Relaxed structures: Pd5In3 with Co on 4 of 20 Pd sites and Al on 6 of 12 In sites

The cell and atoms relaxed within their starting symmetry. The learned potential PET-MAD chose the sites of any additives.

The crystal (Al6Co4In6Pd16), relaxed in r2SCAN:
{"group": "Cm", "cell": {"a": 10.985, "b": 8.319, "c": 11.707, "beta": 115.03}, "sites": [["Al", "2a", 0.2292, 0, 0.0108], ["Al", "2a", 0.2391, 0.5, 0.0115], ["Al", "2a", 0.2553, 0.5, 0.4942], ["Al", "2a", 0.2564, 0, 0.4949], ["Al", "4b", 0.4828, 0.2517, 0.1378], ["Co", "2a", 0.1597, 0, 0.2151], ["Co", "2a", 0.484, 0.5, 0.0092], ["Co", "4b", 0.1993, 0.2483, 0.1137], ["In", "4b", 0.0093, 0.2473, 0.8685], ["In", "4b", 0.1579, 0.2493, 0.6443], ["In", "4b", 0.3556, 0.244, 0.3531], ["Pd", "2a", 0.0062, 0, 0.4958], ["Pd", "2a", 0.0144, 0.5, 0.4999], ["Pd", "2a", 0.0935, 0.5, 0.771], ["Pd", "2a", 0.0936, 0, 0.7687], ["Pd", "2a", 0.1793, 0.5, 0.2525], ["Pd", "2a", 0.33, 0, 0.7381], ["Pd", "2a", 0.3317, 0.5, 0.7451], ["Pd", "2a", 0.4166, 0, 0.2257], ["Pd", "2a", 0.4244, 0.5, 0.2278], ["Pd", "2a", 0.4861, 0, 0.0086], ["Pd", "4b", 0.1196, 0.2434, 0.384], ["Pd", "4b", 0.2837, 0.2499, 0.9129], ["Pd", "4b", 0.392, 0.2508, 0.6013]]}
